Relaxed point defects in CdLiAl3As4 (P-43m)

Each is one defect in a periodic cell, named by the atoms that it adds and removes. Nearby atoms may have rearranged, and its site needn't be the most stable one. Unless it was free, the lattice is the bulk crystal's, which may come from another functional.

One Cd vacancy (Al24As32Cd7Li8), relaxed in r2SCAN+rVV10:
71
Lattice="11.6605 0 0 0 11.6605 0 11.6605 11.6605 11.6605" pbc="T T T"
Cd 5.83 0 0
Al 2.856 2.856 0.01
Cd 0 5.83 0
Cd 5.83 5.83 0
Al 8.804 8.804 0.01
As 1.369 1.369 1.369
As 10.291 10.291 1.369
As 7.329 1.495 1.495
As 4.319 4.319 1.485
As 10.165 4.331 1.495
As 1.495 7.329 1.495
As 7.342 7.342 1.485
As 4.331 10.165 1.495
Li 2.855 2.855 2.855
Al 5.819 2.91 2.91
Li 8.747 2.913 2.913
Al 11.671 2.856 2.856
Al 2.91 5.819 2.91
Al 8.75 5.841 2.91
Li 2.913 8.747 2.913
Al 5.841 8.75 2.91
Li 8.805 8.805 2.855
Al 11.65 8.804 2.856
Al 2.856 11.671 2.856
Al 8.804 11.65 2.856
As 7.325 4.336 4.336
As 13.145 4.319 4.319
As 4.336 7.325 4.336
As 10.176 7.342 4.319
As 7.342 10.176 4.319
As 13.156 10.165 4.331
As 4.319 13.145 4.319
As 10.165 13.156 4.331
Cd 5.83 5.83 5.83
Cd 11.66 5.83 5.83
Al 8.75 8.75 5.819
Al 14.571 8.75 5.841
Cd 5.83 11.66 5.83
Cd 11.66 11.66 5.83
Al 8.75 14.571 5.841
Al 14.571 14.571 5.819
As 7.325 7.325 7.325
As 13.145 7.342 7.342
As 10.165 10.165 7.329
As 15.979 10.176 7.342
As 7.342 13.145 7.342
As 13.156 13.156 7.329
As 10.176 15.979 7.342
As 15.996 15.996 7.325
Li 8.747 8.747 8.747
Li 14.574 14.574 8.747
Al 11.671 8.804 8.804
Li 14.516 8.805 8.805
Al 17.48 8.75 8.75
Al 8.804 11.671 8.804
Al 14.517 11.65 8.804
Li 8.805 14.516 8.805
Al 11.65 14.517 8.804
Al 17.502 14.571 8.75
Al 8.75 17.48 8.75
Al 14.571 17.502 8.75
As 18.99 10.165 10.165
As 15.992 13.156 10.165
As 13.156 15.992 10.165
As 19.002 15.979 10.176
As 10.165 18.99 10.165
As 15.979 19.002 10.176
As 13.029 10.291 10.291
As 10.291 13.029 10.291
Al 20.465 14.517 11.65
Al 14.517 20.465 11.65
